Relaxed structures from a DFT study of these cases:
- pseudomorphic Ag on Nb(110)
- Ag (Fm-3m)

They can include metastable forms and reference structures, such as a clean host or a free molecule. Learned potentials proposed many of the starting structures, and made any amorphous part.

A clean slab (Nb8), relaxed in r2SCAN+rVV10 with the first 2 atoms held:
8
Lattice="2.8524 0 0 1.9016 2.6893 0 0 0 38.3" pbc="T T F"
Nb 0 0 2
Nb 0.951 1.345 4.329
Nb 0 0 6.648
Nb 0.951 1.345 8.979
Nb 0 0 11.298
Nb 0.951 1.345 13.621
Nb 0 0 15.956
Nb 0.951 1.345 18.189

Whole layers (AgNb8), relaxed in r2SCAN+rVV10 with the first 2 atoms held:
9
Lattice="2.8524 0 0 1.9016 2.6893 0 0 0 38.3" pbc="T T F"
Nb 0 0 2
Nb 0.951 1.345 4.329
Nb 2.846 0.004 6.65
Nb 3.789 1.352 8.983
Nb 2.832 0.011 11.301
Nb 3.778 1.359 13.638
Nb 2.825 0.017 15.96
Nb 3.774 1.362 18.24
Ag 2.814 0.024 20.574

A clean slab (Nb8), relaxed in PBEsol with the first 2 atoms held:
8
Lattice="2.8331 0 0 1.8887 2.6711 0 0 0 38.0407" pbc="T T F"
Nb 0 0 1.986
Nb 0.944 1.336 4.3
Nb 0 0 6.607
Nb 0.944 1.336 8.921
Nb 0 0 11.226
Nb 0.944 1.336 13.533
Nb 0 0 15.855
Nb 0.944 1.336 18.074

Whole layers (AgNb8), relaxed in PBEsol with the first 2 atoms held:
9
Lattice="2.8331 0 0 1.8887 2.6711 0 0 0 38.0407" pbc="T T F"
Nb 0 0 1.986
Nb 0.944 1.336 4.3
Nb 2.831 0.001 6.61
Nb 3.773 1.336 8.924
Nb 4.717 2.669 11.228
Nb 3.771 1.331 13.546
Nb 4.714 2.665 15.855
Nb 3.768 1.33 18.122
Ag 1.883 2.663 20.436

A clean slab (Nb8), relaxed in rev-vdW-DF2 with the first 2 atoms held:
8
Lattice="2.8514 0 0 1.9009 2.6883 0 0 0 38.2862" pbc="T T F"
Nb 0 0 1.999
Nb 0.951 1.344 4.327
Nb 0 0 6.651
Nb 0.951 1.344 8.978
Nb 0 0 11.3
Nb 0.951 1.344 13.62
Nb 0 0 15.958
Nb 0.951 1.344 18.193

Whole layers (AgNb8), relaxed in rev-vdW-DF2 with the first 2 atoms held:
9
Lattice="2.8514 0 0 1.9009 2.6883 0 0 0 38.2862" pbc="T T F"
Nb 0 0 1.999
Nb 0.951 1.344 4.327
Nb 1.902 2.686 6.653
Nb 0.952 1.34 8.98
Nb 1.902 2.682 11.3
Nb 0.952 1.337 13.632
Nb 1.902 2.679 15.956
Nb 0.954 1.336 18.235
Ag 1.91 2.676 20.584

A clean slab (Nb8), relaxed in RPBE with the first 2 atoms held:
8
Lattice="2.8831 0 0 1.9221 2.7182 0 0 0 38.7117" pbc="T T F"
Nb 0 0 2.022
Nb 0.961 1.359 4.376
Nb 0 0 6.72
Nb 0.961 1.359 9.073
Nb 0 0 11.42
Nb 0.961 1.359 13.765
Nb 0 0 16.128
Nb 0.961 1.359 18.372

Whole layers (AgNb8), relaxed in RPBE with the first 2 atoms held:
9
Lattice="2.8831 0 0 1.9221 2.7182 0 0 0 38.7117" pbc="T T F"
Nb 0 0 2.022
Nb 0.961 1.359 4.376
Nb 2.881 0 6.721
Nb 3.84 1.359 9.075
Nb 4.799 2.717 11.419
Nb 3.836 1.357 13.777
Nb 4.796 2.716 16.127
Nb 3.834 1.357 18.419
Ag 2.862 0.006 20.823

Whole layers (Ag2Nb8), relaxed in r2SCAN+rVV10 with the first 2 atoms held:
10
Lattice="2.8524 0 0 1.9016 2.6893 0 0 0 38.3" pbc="T T F"
Nb 0 0 2
Nb 0.951 1.345 4.329
Nb 0.003 0.002 6.648
Nb 0.96 1.351 8.978
Nb 0.015 0.011 11.297
Nb 0.973 1.361 13.627
Nb 0.03 0.022 15.946
Nb 0.986 1.371 18.259
Ag 2.002 2.674 20.614
Ag 1.387 1.094 22.859

Whole layers (Ag2Nb8), relaxed in PBEsol with the first 2 atoms held:
10
Lattice="2.8331 0 0 1.8887 2.6711 0 0 0 38.0407" pbc="T T F"
Nb 0 0 1.987
Nb 0.944 1.336 4.3
Nb 1.889 2.67 6.61
Nb 0.945 1.333 8.922
Nb 1.89 2.667 11.228
Nb 0.947 1.33 13.541
Nb 1.893 2.665 15.849
Nb 0.949 1.33 18.149
Ag 1.998 2.591 20.484
Ag 1.395 1.014 22.716

Whole layers (Ag2Nb8), relaxed in rev-vdW-DF2 with the first 2 atoms held:
10
Lattice="2.8514 0 0 1.9009 2.6883 0 0 0 38.2862" pbc="T T F"
Nb 0 0 1.999
Nb 0.951 1.344 4.327
Nb 2.851 0 6.652
Nb 0.949 1.343 8.978
Nb 4.75 2.686 11.299
Nb 3.799 1.341 13.625
Nb 1.899 2.685 15.947
Nb 3.797 1.341 18.26
Ag 1.969 2.633 20.624
Ag 1.357 1.05 22.907

Whole layers (Ag2Nb8), relaxed in RPBE with the first 2 atoms held:
10
Lattice="2.8831 0 0 1.9221 2.7182 0 0 0 38.7117" pbc="T T F"
Nb 0 0 2.021
Nb 0.961 1.359 4.376
Nb 1.922 2.715 6.721
Nb 0.961 1.351 9.074
Nb 1.922 2.705 11.419
Nb 0.962 1.343 13.773
Nb 1.924 2.7 16.12
Nb 0.964 1.341 18.446
Ag 1.982 2.661 20.863
Ag 1.355 1.067 23.228

Whole layers (Ag3Nb8), relaxed in r2SCAN+rVV10 with the first 2 atoms held:
11
Lattice="2.8524 0 0 1.9016 2.6893 0 0 0 38.3" pbc="T T F"
Nb 0 0 2
Nb 0.951 1.345 4.329
Nb 0.004 0.005 6.65
Nb 0.961 1.358 8.983
Nb 0.018 0.022 11.301
Nb 0.976 1.374 13.632
Nb 0.03 0.034 15.952
Nb 0.984 1.381 18.251
Ag 0.07 0.011 20.612
Ag 1.333 1.136 22.89
Ag 1.994 2.686 25.142

Whole layers (Ag3Nb8), relaxed in r2SCAN+rVV10 with the first 2 atoms held:
11
Lattice="2.8524 0 0 1.9016 2.6893 0 0 0 38.3" pbc="T T F"
Nb 0 0 2
Nb 0.951 1.345 4.329
Nb 2.852 0.003 6.649
Nb 3.803 1.354 8.982
Nb 2.852 0.017 11.3
Nb 3.804 1.368 13.631
Nb 2.853 0.028 15.95
Nb 3.804 1.376 18.249
Ag 2.866 0.024 20.61
Ag 1.293 1.138 22.885
Ag 2.563 2.258 25.135

Whole layers (Ag3Nb8), relaxed in PBEsol with the first 2 atoms held:
11
Lattice="2.8331 0 0 1.8887 2.6711 0 0 0 38.0407" pbc="T T F"
Nb 0 0 1.987
Nb 0.944 1.336 4.3
Nb 1.889 2.67 6.611
Nb 0.944 1.333 8.924
Nb 1.888 2.666 11.228
Nb 0.944 1.328 13.542
Nb 1.887 2.661 15.851
Nb 0.942 1.324 18.138
Ag 1.922 2.632 20.48
Ag 1.32 1.051 22.745
Ag 2.597 2.152 24.974

Whole layers (Ag3Nb8), relaxed in rev-vdW-DF2 with the first 2 atoms held:
11
Lattice="2.8514 0 0 1.9009 2.6883 0 0 0 38.2862" pbc="T T F"
Nb 0 0 1.999
Nb 0.951 1.344 4.327
Nb 0 0 6.654
Nb 0.951 1.344 8.982
Nb 1.902 2.687 11.302
Nb 0.953 1.342 13.63
Nb 1.904 2.686 15.954
Nb 0.953 1.342 18.256
Ag 1.946 2.656 20.627
Ag 1.347 1.062 22.936
Ag 2.637 2.167 25.222

Whole layers (Ag3Nb8), relaxed in RPBE with the first 2 atoms held:
11
Lattice="2.8831 0 0 1.9221 2.7182 0 0 0 38.7117" pbc="T T F"
Nb 0 0 2.021
Nb 0.961 1.359 4.376
Nb 0.004 0.002 6.722
Nb 0.972 1.364 9.076
Nb 0.018 0.007 11.421
Nb 0.984 1.368 13.774
Nb 0.027 0.009 16.122
Nb 0.99 1.368 18.439
Ag 1.993 2.696 20.865
Ag 1.387 1.085 23.259
Ag 2.678 2.21 25.632

Whole layers (AgNb8), relaxed in PBEsol with the first 2 atoms held:
9
Lattice="2.8331 0 0 1.8887 2.6711 0 0 0 38.0407" pbc="T T F"
Nb 0 0 1.986
Nb 0.944 1.336 4.3
Nb 0 0 6.613
Nb 0.944 1.335 8.919
Nb 0 0 11.227
Nb 0.944 1.335 13.541
Nb 4.721 2.671 15.805
Ag 0.948 1.332 18.175
Nb 2.123 2.503 20.52

Whole layers (AgNb8), relaxed in rev-vdW-DF2 with the first 2 atoms held:
9
Lattice="2.8514 0 0 1.9009 2.6883 0 0 0 38.2862" pbc="T T F"
Nb 0 0 1.999
Nb 0.951 1.344 4.327
Nb 0 0 6.656
Nb 0.95 1.343 8.976
Nb 1.9 2.687 11.299
Nb 0.95 1.343 13.627
Nb 4.751 2.687 15.905
Ag 0.956 1.338 18.302
Nb 2.145 2.513 20.68

Whole layers (AgNb8, net moment 0.3 μB), relaxed in RPBE with the first 2 atoms held:
9
Lattice="2.8831 0 0 1.9221 2.7182 0 0 0 38.7117" pbc="T T F"
Nb 0 0 2.022
Nb 0.961 1.359 4.376
Nb 2.883 0.001 6.724
Nb 3.845 1.361 9.071
Nb 2.884 0.003 11.419
Nb 3.845 1.362 13.772
Nb 2.884 0.003 16.063
Ag 0.977 1.352 18.524
Nb 2.143 2.566 20.953

Whole layers (AgNb8, net moment 0.3 μB), relaxed in r2SCAN+rVV10 with the first 2 atoms held:
9
Lattice="2.8524 0 0 1.9016 2.6893 0 0 0 38.3" pbc="T T F"
Nb 0 0 2
Nb 0.951 1.345 4.329
Nb 0 0 6.652
Nb 0.952 1.346 8.976
Nb 0.001 0.002 11.3
Nb 0.953 1.347 13.626
Nb 0.002 0.003 15.898
Ag 3.805 1.348 18.288
Nb 2.838 0.015 20.655

Whole layers (AgNb8, net moment 0.3 μB), relaxed in r2SCAN+rVV10 with the first 2 atoms held:
9
Lattice="2.8524 0 0 1.9016 2.6893 0 0 0 38.3" pbc="T T F"
Nb 0 0 2
Nb 0.951 1.345 4.329
Nb 1.902 2.689 6.652
Nb 0.952 1.344 8.976
Nb 0.002 0 11.3
Nb 0.953 1.345 13.626
Nb 1.903 2.689 15.898
Ag 0.954 1.343 18.287
Nb 1.967 2.644 20.654

Whole layers (AgNb8, net moment 0.3 μB), relaxed in r2SCAN+rVV10 with the first 2 atoms held:
9
Lattice="2.8524 0 0 1.9016 2.6893 0 0 0 38.3" pbc="T T F"
Nb 0 0 2
Nb 0.951 1.345 4.329
Nb 0.002 0.002 6.652
Nb 0.954 1.347 8.975
Nb 0.004 0.001 11.299
Nb 0.956 1.345 13.624
Nb 0.006 0.003 15.895
Ag 0.962 1.344 18.287
Nb 2.02 2.612 20.66
